Relaxed point defects in InScS2 (R-3m)

Each is one defect in a periodic cell, named by the atoms that it adds and removes. Nearby atoms may have rearranged, and its site needn't be the most stable one. Unless it was free, the lattice is the bulk crystal's, which may come from another functional.

Sc in place of one S atom (In12S23Sc13, charge +5), loosely relaxed in r2SCAN:
48
Lattice="-7.5068 2.167 -7.4296 -1.8767 -7.5846 -7.4296 -9.3835 1.0835 7.4296" pbc="T T T"
In -9.357 -5.395 -14.713
Sc -9.351 -3.029 -11.352
S -5.605 -5.432 -9.84
S -11.149 -2.094 -9.777
S -7.512 -2.129 -9.844
In -9.297 -1.005 -7.839
In -3.864 -4.592 -7.628
In -5.909 -1.051 -7.601
In -14.956 -4.259 -7.513
In -7.499 -4.328 -7.017
In -11.041 -3.821 -6.904
S -16.898 -3.256 -5.152
S -13.03 -3.208 -5.184
S -5.627 -3.245 -5.176
S -11.362 -0.065 -5.183
S -3.655 -6.504 -5.084
S -7.45 0.08 -5.087
S -7.413 -6.487 -5.029
S -9.325 -3.183 -5.025
Sc -9.546 0.984 -4.03
Sc -5.419 1.006 -3.924
Sc -13.058 -5.377 -3.794
Sc -15.021 -2.167 -3.781
Sc -3.713 -2.14 -3.785
Sc -5.502 -5.36 -3.693
Sc -7.393 -2.09 -3.692
Sc -9.302 -5.371 -3.619
Sc -11.271 -2.136 -3.632
Sc -13.116 1.056 -3.631
S -1.827 -1.05 -2.378
S -11.252 -4.324 -2.277
S -7.42 -4.285 -2.276
S -5.519 -1.015 -2.346
S -15.003 2.175 -2.275
S -13.194 -1.113 -2.217
S -9.298 -0.889 -2.218
S -11.048 2.153 -2.227
Sc -9.549 0.993 -0.565
In -3.639 0.023 -0.398
In -5.573 -3.213 -0.208
In -9.29 -3.239 -0.077
In -11.937 -0.388 0.132
In -6.956 -0.062 0.522
S -11.213 -2.079 2.132
S -13.037 1.081 2.132
S -9.296 1.126 2.066
S -7.414 -2.096 2.243
Sc -9.31 -1.03 3.636

Sc in place of one S atom (In12S23Sc13, charge -1, atomic moments summing to 1.2 μB), loosely relaxed in r2SCAN:
48
Lattice="-7.5068 2.167 -7.4296 -1.8767 -7.5846 -7.4296 -9.3835 1.0835 7.4296" pbc="T T T"
Sc -9.365 -3.157 -11.471
S -11.161 -2.172 -9.967
S -7.516 -2.239 -9.958
S -5.703 -5.282 -9.594
In -8.303 -4.644 -8.69
In -12.661 -1.337 -7.606
In -7.479 1.994 -7.509
In -8.777 -1.827 -7.372
In -14.842 -4.367 -7.276
In -5.653 -1.216 -7.346
In -11.022 -3.906 -6.988
S -3.73 -6.411 -5.405
S -16.787 -3.284 -5.277
S -11.408 -0.097 -5.304
S -5.663 -3.182 -5.154
S -7.562 -6.46 -5.055
S -7.376 0.062 -5.084
S -13.062 -3.359 -5.02
S -9.387 -3.316 -4.889
Sc -9.511 1.05 -4.236
Sc -5.559 -5.347 -3.831
Sc -14.967 -2.147 -3.816
Sc -7.451 -2.13 -3.66
Sc -3.742 -2.13 -3.74
Sc -13.086 1.08 -3.708
Sc -5.581 1.087 -3.679
Sc -11.268 -2.116 -3.64
Sc -13.095 -5.406 -3.436
Sc -9.344 -5.422 -3.429
S -11.094 2.193 -2.52
S -13.161 -1.053 -2.361
S -9.382 -0.913 -2.387
S -5.592 -1.099 -2.262
S -7.379 -4.317 -2.224
S -14.96 2.085 -2.178
S -1.906 -1.142 -2.14
S -11.243 -4.261 -2.029
Sc -8.883 1.419 -1.433
In -9.211 -3.022 -0.055
In -3.921 0.026 -0.132
In -13.209 -3.006 0.022
In -11.577 0.322 0.162
In -7.435 0.165 0.717
S -11.196 -1.983 2.156
S -7.485 -2.058 2.281
S -13.013 1.204 2.468
S -9.347 1.168 2.572
Sc -9.382 -1.039 3.784

Sc in place of one S atom (In12S23Sc13, charge +2, atomic moments summing to 0.7 μB), loosely relaxed in r2SCAN:
48
Lattice="-7.5068 2.167 -7.4296 -1.8767 -7.5846 -7.4296 -9.3835 1.0835 7.4296" pbc="T T T"
Sc -9.392 -3.136 -11.75
S -11.092 -2.279 -9.931
S -7.633 -2.301 -9.918
S -5.778 -5.481 -9.773
Sc -9.378 -3.883 -8.947
In -3.937 -4.375 -7.649
In -14.879 -4.424 -7.548
In -5.724 -1.236 -7.46
In -7.553 2.033 -7.469
In -13.157 -1.028 -7.273
In -9.497 -1.09 -7.166
In -11.228 -4.468 -6.689
In -7.557 -4.472 -6.676
S -16.817 -3.336 -5.364
S -3.807 -6.62 -5.293
S -7.549 -0.13 -5.18
S -13.047 -3.311 -5.07
S -5.694 -3.32 -5.093
S -11.251 -0.137 -5.073
S -7.54 -6.515 -5.037
S -9.405 -3.324 -4.891
Sc -5.603 1.023 -3.948
Sc -15.046 -2.225 -3.776
Sc -3.735 -2.195 -3.768
Sc -9.411 1.035 -3.838
Sc -5.595 -5.513 -3.694
Sc -13.138 1.026 -3.667
Sc -13.173 -5.498 -3.618
Sc -7.486 -2.215 -3.598
Sc -9.365 -5.494 -3.472
Sc -11.276 -2.21 -3.506
S -1.912 -1.191 -2.289
S -5.644 -1.042 -2.317
S -11.162 2.107 -2.337
S -7.431 -4.398 -2.168
S -13.185 -1.129 -2.22
S -9.308 -1.01 -2.171
S -15.012 2.044 -2.189
S -11.331 -4.387 -2.084
In -7.4 0.708 -1.176
In -3.882 -0.08 -0.112
In -9.237 -3.141 0.009
In -11.13 0.123 -0.01
S -11.247 -1.984 2.035
S -13.116 1.028 2.232
S -7.462 -2.205 2.293
S -9.344 1.114 2.414
Sc -9.382 -1.118 3.664

Sc in place of one In atom (In11S24Sc13, charge +2), loosely relaxed in r2SCAN:
48
Lattice="-7.5068 2.167 -7.4296 -1.8767 -7.5846 -7.4296 -9.3835 1.0835 7.4296" pbc="T T T"
Sc -9.373 -3.228 -11.378
S -9.379 -5.412 -10.054
S -11.271 -2.248 -9.893
S -5.756 -5.364 -9.771
S -7.536 -2.301 -9.774
In -7.75 -4.483 -7.926
In -3.83 -4.113 -7.363
In -9.47 -1.386 -7.377
In -5.48 -1.259 -7.361
In -14.736 -4.402 -7.215
In -11.224 -4.429 -6.951
S -3.612 -6.549 -5.697
S -7.476 0.121 -5.665
S -16.868 -3.243 -5.538
S -11.295 -0.027 -5.263
S -5.664 -3.268 -5.167
S -7.67 -6.516 -4.986
S -9.476 -3.38 -4.982
S -13.043 -3.342 -5.005
Sc -9.345 1.113 -4.031
Sc -5.603 1.086 -3.945
Sc -5.705 -5.4 -3.785
Sc -7.529 -2.206 -3.801
Sc -14.961 -2.136 -3.782
Sc -3.837 -2.21 -3.746
Sc -11.223 -2.077 -3.691
Sc -13.034 1.065 -3.711
Sc -13.174 -5.437 -3.504
Sc -9.416 -5.439 -3.425
S -5.71 -1.045 -2.451
S -9.307 -0.948 -2.487
S -11.12 2.173 -2.494
S -7.45 -4.288 -2.26
S -13.099 -1.055 -2.336
S -11.303 -4.481 -1.822
S -1.838 -1.055 -1.823
S -15.16 2.208 -1.815
In -11.014 0.148 -0.462
In -5.588 -3.249 -0.447
In -4.054 0.059 0.069
In -9.312 -2.971 0.231
In -7.582 0.08 0.423
S -11.211 -2.04 2.32
S -13.002 1.059 2.312
S -7.533 -2.047 2.417
S -9.376 1.083 2.588
Sc -9.408 -1.114 3.925
Sc -9.457 1.045 7.23

Sc in place of one In atom (In11S24Sc13, charge +1, atomic moments summing to 0.7 μB), loosely relaxed in r2SCAN:
48
Lattice="-7.5068 2.167 -7.4296 -1.8767 -7.5846 -7.4296 -9.3835 1.0835 7.4296" pbc="T T T"
Sc -9.378 -3.234 -11.367
S -9.38 -5.412 -10.041
S -11.261 -2.242 -9.875
S -5.758 -5.375 -9.779
S -7.54 -2.3 -9.765
In -7.728 -4.477 -7.918
In -3.78 -4.142 -7.324
In -9.513 -1.306 -7.306
In -5.504 -1.192 -7.336
In -14.768 -4.388 -7.227
In -11.234 -4.432 -7.027
S -3.67 -6.557 -5.593
S -7.513 0.101 -5.596
S -16.895 -3.257 -5.534
S -5.627 -3.255 -5.183
S -11.318 -0.029 -5.216
S -7.633 -6.523 -5.016
S -9.453 -3.365 -5.031
S -13.068 -3.333 -5.025
Sc -9.372 1.087 -3.975
Sc -5.615 1.079 -3.942
Sc -5.643 -5.409 -3.828
Sc -7.506 -2.188 -3.832
Sc -14.983 -2.148 -3.781
Sc -3.771 -2.176 -3.71
Sc -11.23 -2.14 -3.674
Sc -13.093 1.087 -3.654
Sc -13.164 -5.433 -3.503
Sc -9.407 -5.442 -3.469
S -9.315 -0.994 -2.465
S -11.137 2.179 -2.453
S -5.7 -1.041 -2.446
S -7.425 -4.282 -2.315
S -13.111 -1.077 -2.312
S -11.263 -4.427 -1.92
S -1.887 -1.074 -1.936
S -15.084 2.203 -1.9
In -5.607 -3.224 -0.475
In -11.026 0.117 -0.47
In -4.019 0.011 0.092
In -9.324 -2.991 0.223
In -7.598 0.095 0.469
S -11.203 -2.057 2.306
S -13.02 1.065 2.287
S -7.535 -2.07 2.414
S -9.382 1.074 2.555
Sc -9.401 -1.106 3.942
Sc -9.419 1.089 7.259

In in place of one S atom (In13S23Sc12, charge +1), relaxed in r2SCAN:
48
Lattice="-7.5068 2.167 -7.4296 -1.8767 -7.5846 -7.4296 -9.3835 1.0835 7.4296" pbc="T T T"
Sc -9.391 -3.175 -11.365
S -5.728 -5.506 -9.706
S -7.622 -2.226 -9.732
In -9.88 -5.542 -8.828
In -9.441 -1.126 -7.821
In -14.866 -4.247 -7.552
In -5.673 -1.119 -7.499
In -7.506 2.139 -7.305
In -11.455 -3.635 -7.098
In -7.665 -4.4 -6.961
S -5.715 -3.302 -5.264
S -3.749 -6.534 -5.241
S -16.855 -3.249 -5.202
S -7.507 0.013 -5.201
S -7.558 -6.538 -5.099
S -9.443 -3.295 -5.076
S -11.381 -0.089 -5.122
S -13.137 -3.278 -4.951
S -15.013 -0.021 -4.969
Sc -9.502 1.006 -3.959
Sc -3.738 -2.166 -3.944
Sc -5.536 1.017 -3.913
Sc -5.601 -5.438 -3.771
Sc -7.511 -2.138 -3.754
Sc -13.115 -5.44 -3.645
Sc -9.385 -5.434 -3.589
Sc -15.057 -2.206 -3.598
Sc -11.276 -2.166 -3.561
Sc -13.134 1.051 -3.584
S -3.697 -4.29 -2.54
S -5.549 -1.08 -2.521
S -7.444 -4.309 -2.306
S -1.959 -1.149 -2.304
S -9.326 -0.994 -2.319
S -11.137 2.176 -2.326
S -11.252 -4.334 -2.137
S -13.157 -1.096 -2.141
S -14.989 2.151 -2.149
In -3.811 -0.038 -0.307
In -13.186 -3.279 -0.084
In -9.247 -3.187 -0.062
In -5.586 -3.108 0.045
In -10.945 0.183 0.08
In -7.132 -0.359 0.263
S -11.172 -2.137 2.114
S -13.057 1.134 2.128
S -9.344 1.091 2.413
Sc -9.375 -1.075 3.765

In in place of one S atom (In13S23Sc12, charge +3), loosely relaxed in r2SCAN:
48
Lattice="-7.5068 2.167 -7.4296 -1.8767 -7.5846 -7.4296 -9.3835 1.0835 7.4296" pbc="T T T"
Sc -9.39 -3.091 -11.376
S -5.698 -5.419 -9.803
S -11.209 -2.159 -9.816
S -7.548 -2.211 -9.809
In -9.391 -5.409 -8.926
In -9.363 -1.126 -7.678
In -14.991 -4.335 -7.538
In -7.544 2.146 -7.337
In -11.259 -4.299 -6.84
In -7.496 -4.331 -6.85
S -3.724 -6.524 -5.165
S -16.906 -3.26 -5.22
S -13.073 -3.288 -5.211
S -5.708 -3.3 -5.208
S -11.327 -0.046 -5.221
S -7.506 0.03 -5.158
S -7.535 -6.484 -5.116
S -9.378 -3.29 -5.11
Sc -9.531 0.997 -3.924
Sc -5.492 1.001 -3.94
Sc -15.061 -2.187 -3.781
Sc -3.74 -2.163 -3.805
Sc -13.148 -5.417 -3.7
Sc -5.568 -5.447 -3.702
Sc -11.272 -2.148 -3.691
Sc -7.499 -2.103 -3.695
Sc -13.124 1.065 -3.692
Sc -9.375 -5.415 -3.572
S -5.593 -1.046 -2.381
S -7.466 -4.312 -2.273
S -13.18 -1.104 -2.304
S -1.919 -1.106 -2.308
S -9.387 -1.022 -2.329
S -11.203 2.142 -2.324
S -11.296 -4.308 -2.24
S -15.014 2.121 -2.247
In -11.212 0.026 -0.266
In -5.591 -3.235 -0.212
In -3.782 0.031 -0.248
In -13.176 -3.277 -0.124
In -9.362 -3.232 -0.11
In -15.058 -0.023 -0.112
In -7.497 -0.01 0.583
S -11.228 -2.098 2.155
S -7.496 -2.101 2.22
S -13.059 1.071 2.166
S -9.333 1.117 2.311
Sc -9.392 -1.088 3.721

In in place of one S atom (In13S23Sc12, charge -1), loosely relaxed in r2SCAN:
48
Lattice="-7.5068 2.167 -7.4296 -1.8767 -7.5846 -7.4296 -9.3835 1.0835 7.4296" pbc="T T T"
Sc -9.405 -3.196 -11.183
S -5.658 -5.506 -9.599
S -7.592 -2.149 -9.613
In -9.397 -5.393 -8.991
In -11.654 -4.121 -7.717
In -9.57 -1.229 -7.718
In -18.628 -4.258 -7.278
In -14.786 -4.089 -7.244
In -7.722 -4.457 -6.913
S -5.729 -3.31 -5.437
S -7.577 -6.544 -5.178
S -3.697 -6.506 -5.229
S -9.458 -3.296 -5.175
S -11.366 -0.068 -5.21
S -7.477 0.044 -5.222
S -16.862 -3.245 -5.038
S -13.219 -3.237 -4.92
S -15.038 -0.081 -4.925
Sc -3.686 -2.125 -3.955
Sc -9.495 1.019 -3.957
Sc -5.644 -5.43 -3.877
Sc -7.528 -2.176 -3.874
Sc -11.297 -2.17 -3.677
Sc -13.153 1.05 -3.676
Sc -5.59 1.028 -3.749
Sc -13.104 -5.406 -3.609
Sc -9.38 -5.421 -3.639
Sc -15.045 -2.188 -3.483
S -3.818 -4.219 -2.534
S -5.564 -1.197 -2.529
S -9.356 -1.044 -2.474
S -11.205 2.173 -2.476
S -7.439 -4.297 -2.442
S -1.966 -1.139 -2.284
S -11.222 -4.307 -2.211
S -14.969 2.18 -2.216
S -13.101 -1.064 -2.15
In -7.485 -0.411 -0.314
In -3.946 -0.096 -0.265
In -13.015 -3.25 -0.104
In -14.943 0.107 -0.101
In -5.792 -3.328 0.007
In -9.067 -3.133 0.183
In -10.785 0.258 0.157
S -11.141 -2.166 2.189
S -13.072 1.186 2.202
S -9.363 1.1 2.434
Sc -9.352 -1.059 3.809

In in place of one S atom (In13S23Sc12, charge -3), loosely relaxed in r2SCAN:
48
Lattice="-7.5068 2.167 -7.4296 -1.8767 -7.5846 -7.4296 -9.3835 1.0835 7.4296" pbc="T T T"
Sc -9.411 -3.245 -11.075
S -5.61 -5.504 -9.647
S -7.557 -2.111 -9.646
In -9.523 -5.475 -9.096
In -11.619 -4.194 -7.747
In -7.412 -4.294 -7.608
In -18.573 -4.221 -7.365
In -9.465 -1.273 -7.438
In -14.783 -4.186 -7.255
S -11.356 -0.06 -5.28
S -7.557 -6.52 -5.225
S -3.726 -6.488 -5.236
S -9.418 -3.29 -5.218
S -5.552 -3.204 -5.2
S -7.483 0.014 -5.234
S -16.892 -3.259 -4.989
S -13.237 -3.258 -4.97
S -15.078 -0.085 -4.97
Sc -5.65 -5.403 -3.86
Sc -7.511 -2.191 -3.861
Sc -9.432 1.054 -3.86
Sc -11.283 -2.212 -3.755
Sc -3.697 -2.137 -3.803
Sc -13.184 1.083 -3.762
Sc -9.376 -5.416 -3.731
Sc -13.119 -5.435 -3.628
Sc -5.641 1.055 -3.647
Sc -15.035 -2.182 -3.53
S -9.414 -1.115 -2.498
S -11.303 2.156 -2.504
S -7.477 -4.318 -2.428
S -3.814 -4.267 -2.401
S -5.599 -1.168 -2.403
S -11.218 -4.323 -2.261
S -14.985 2.197 -2.267
S -13.098 -1.058 -2.239
S -1.902 -1.101 -2.211
In -7.51 -0.352 -0.323
In -5.832 -3.338 0.034
In -13.131 -3.169 -0.009
In -14.93 -0.014 -0.024
In -3.911 0.001 0.01
In -10.834 0.229 0.075
In -9.16 -3.09 0.167
S -11.185 -2.175 2.262
S -13.094 1.146 2.272
S -9.385 1.084 2.379
Sc -9.393 -1.057 3.795

In in place of one S atom (In13S23Sc12, charge +2, atomic moments summing to 0.5 μB), loosely relaxed in r2SCAN:
48
Lattice="-7.5068 2.167 -7.4296 -1.8767 -7.5846 -7.4296 -9.3835 1.0835 7.4296" pbc="T T T"
Sc -9.397 -3.135 -11.37
S -5.701 -5.452 -9.75
S -7.566 -2.181 -9.799
S -11.215 -2.131 -9.841
In -9.392 -5.164 -8.952
In -9.398 -1.153 -7.767
In -14.981 -4.314 -7.514
In -5.719 -1.106 -7.519
In -7.55 2.112 -7.29
In -11.259 -4.257 -6.83
In -7.527 -4.337 -6.808
S -3.748 -6.543 -5.162
S -16.885 -3.266 -5.206
S -5.709 -3.293 -5.185
S -11.325 -0.054 -5.158
S -7.536 -6.495 -5.113
S -13.088 -3.286 -5.137
S -9.387 -3.284 -5.064
S -7.513 0.032 -5.093
Sc -9.529 0.998 -3.861
Sc -5.508 1.006 -3.885
Sc -3.734 -2.154 -3.829
Sc -13.131 -5.434 -3.694
Sc -5.589 -5.444 -3.694
Sc -15.062 -2.186 -3.706
Sc -7.503 -2.119 -3.661
Sc -13.141 1.051 -3.664
Sc -9.377 -5.431 -3.576
Sc -11.285 -2.157 -3.632
S -5.568 -1.067 -2.382
S -7.469 -4.323 -2.256
S -1.919 -1.118 -2.317
S -9.395 -1.038 -2.289
S -11.207 2.152 -2.296
S -11.301 -4.336 -2.21
S -13.17 -1.105 -2.218
S -15.014 2.129 -2.223
In -3.777 -0.002 -0.248
In -11.184 0.056 -0.178
In -13.174 -3.297 -0.109
In -5.642 -3.183 -0.092
In -9.313 -3.197 -0.029
In -7.433 -0.101 0.264
S -11.221 -2.104 2.148
S -13.086 1.095 2.17
S -7.491 -2.178 2.336
S -9.321 1.132 2.29
Sc -9.369 -1.079 3.697

In in place of one S atom (In13S23Sc12, charge -2, atomic moments summing to 0.6 μB), loosely relaxed in r2SCAN:
48
Lattice="-7.5068 2.167 -7.4296 -1.8767 -7.5846 -7.4296 -9.3835 1.0835 7.4296" pbc="T T T"
Sc -9.411 -3.217 -11.129
S -5.631 -5.502 -9.595
S -7.573 -2.128 -9.607
In -9.505 -5.464 -9.085
In -11.642 -4.157 -7.73
In -9.529 -1.231 -7.633
In -13.311 -1.171 -7.364
In -18.591 -4.235 -7.262
In -14.783 -4.125 -7.262
In -7.641 -4.402 -7.174
S -5.619 -3.245 -5.328
S -7.567 -6.52 -5.22
S -3.704 -6.496 -5.239
S -9.428 -3.296 -5.212
S -11.37 -0.069 -5.237
S -7.473 0.036 -5.231
S -16.874 -3.252 -4.996
S -13.235 -3.245 -4.935
S -15.057 -0.091 -4.939
Sc -5.645 -5.413 -3.879
Sc -7.514 -2.184 -3.878
Sc -3.704 -2.142 -3.896
Sc -9.464 1.039 -3.914
Sc -9.377 -5.415 -3.694
Sc -11.283 -2.191 -3.72
Sc -5.618 1.035 -3.692
Sc -13.166 1.073 -3.723
Sc -13.114 -5.416 -3.608
Sc -15.043 -2.188 -3.484
S -3.817 -4.244 -2.466
S -5.581 -1.187 -2.463
S -9.379 -1.089 -2.492
S -11.263 2.175 -2.496
S -7.453 -4.305 -2.446
S -11.217 -4.314 -2.239
S -13.093 -1.057 -2.189
S -1.939 -1.125 -2.249
S -14.974 2.193 -2.245
In -7.504 -0.394 -0.323
In -3.926 -0.066 -0.176
In -13.025 -3.219 -0.093
In -14.921 0.088 -0.087
In -10.815 0.245 0.139
In -9.097 -3.122 0.166
S -11.155 -2.168 2.228
S -13.082 1.172 2.246
S -9.38 1.09 2.411
Sc -9.369 -1.062 3.809

In in place of one Sc atom (In13S24Sc11, charge -2), relaxed in r2SCAN:
48
Lattice="-7.5068 2.167 -7.4296 -1.8767 -7.5846 -7.4296 -9.3835 1.0835 7.4296" pbc="T T T"
Sc -9.37 -3.271 -11.147
S -5.645 -5.406 -9.825
S -7.496 -2.196 -9.837
S -9.355 -5.398 -9.654
S -11.187 -2.148 -9.668
In -15.086 -4.378 -7.497
In -11.183 -4.292 -7.372
In -7.298 -4.239 -7.177
In -9.157 -0.979 -7.083
S -7.357 -6.527 -5.213
S -16.917 -3.273 -5.212
S -13.092 -3.244 -5.217
S -9.347 -3.086 -5.196
S -11.216 0.023 -5.096
S -3.732 -6.519 -5.039
S -5.651 -3.249 -5.016
S -7.513 0.027 -5.028
Sc -15.035 -2.188 -3.857
Sc -13.198 -5.44 -3.821
In -9.382 -5.42 -3.72
Sc -11.262 -2.161 -3.711
Sc -3.749 -2.169 -3.716
Sc -13.129 1.074 -3.725
Sc -5.639 1.103 -3.718
Sc -5.563 -5.399 -3.617
Sc -7.47 -2.114 -3.604
Sc -9.362 1.098 -3.576
S -1.852 -1.085 -2.418
S -13.177 -1.112 -2.34
S -11.405 -4.311 -2.223
S -7.412 -4.28 -2.155
S -9.42 -1.108 -2.202
S -5.576 -1.031 -2.236
S -15.046 2 -2.241
S -11.302 2.16 -2.217
In -15.236 -0.106 -0.355
In -13.341 -3.353 -0.326
In -0.204 -0.095 -0.258
In -5.515 -3.193 -0.24
In -9.442 -3.29 -0.051
In -7.444 0.038 0.043
In -11.371 -0.06 0.236
In -3.545 0.098 0.319
S -9.474 1.025 2.148
S -11.311 -2.223 2.227
S -7.468 -2.146 2.199
S -13.207 1.058 2.233
Sc -9.42 -1.139 3.599

In in place of one Sc atom (In13S24Sc11, charge -1, atomic moments summing to 0.6 μB), relaxed in r2SCAN:
48
Lattice="-7.5068 2.167 -7.4296 -1.8767 -7.5846 -7.4296 -9.3835 1.0835 7.4296" pbc="T T T"
Sc -9.374 -3.264 -11.146
S -5.648 -5.411 -9.76
S -7.503 -2.185 -9.766
S -9.37 -5.41 -9.68
S -11.218 -2.159 -9.687
In -15.035 -4.356 -7.426
In -11.233 -4.317 -7.44
In -7.436 -4.297 -7.214
In -9.302 -1.01 -7.154
S -7.413 -6.52 -5.191
S -16.901 -3.261 -5.186
S -13.111 -3.245 -5.191
S -9.358 -3.162 -5.177
S -3.731 -6.513 -5.106
S -5.643 -3.258 -5.081
S -11.231 0.008 -5.123
S -7.507 0.016 -5.101
Sc -13.186 -5.425 -3.771
Sc -15.033 -2.184 -3.793
In -9.382 -5.419 -3.718
Sc -5.574 -5.412 -3.666
Sc -11.265 -2.161 -3.713
Sc -3.752 -2.17 -3.717
Sc -7.473 -2.127 -3.659
Sc -13.127 1.074 -3.725
Sc -5.636 1.095 -3.72
Sc -9.361 1.097 -3.642
S -1.862 -1.078 -2.356
S -13.161 -1.095 -2.314
S -5.601 -1.051 -2.256
S -15.032 2.076 -2.259
S -11.349 -4.316 -2.244
S -7.463 -4.312 -2.216
S -9.403 -1.096 -2.243
S -11.282 2.16 -2.246
In -13.244 -3.281 -0.259
In -15.091 -0.075 -0.281
In -5.584 -3.229 -0.215
In -9.404 -3.26 0.008
In -7.483 0.004 -0.018
In -11.304 -0.025 0.212
In -3.641 0.028 0.251
S -7.485 -2.159 2.237
S -9.424 1.058 2.208
S -11.284 -2.2 2.251
S -13.174 1.072 2.254
Sc -9.412 -1.124 3.654
In -9.452 1.04 7.21
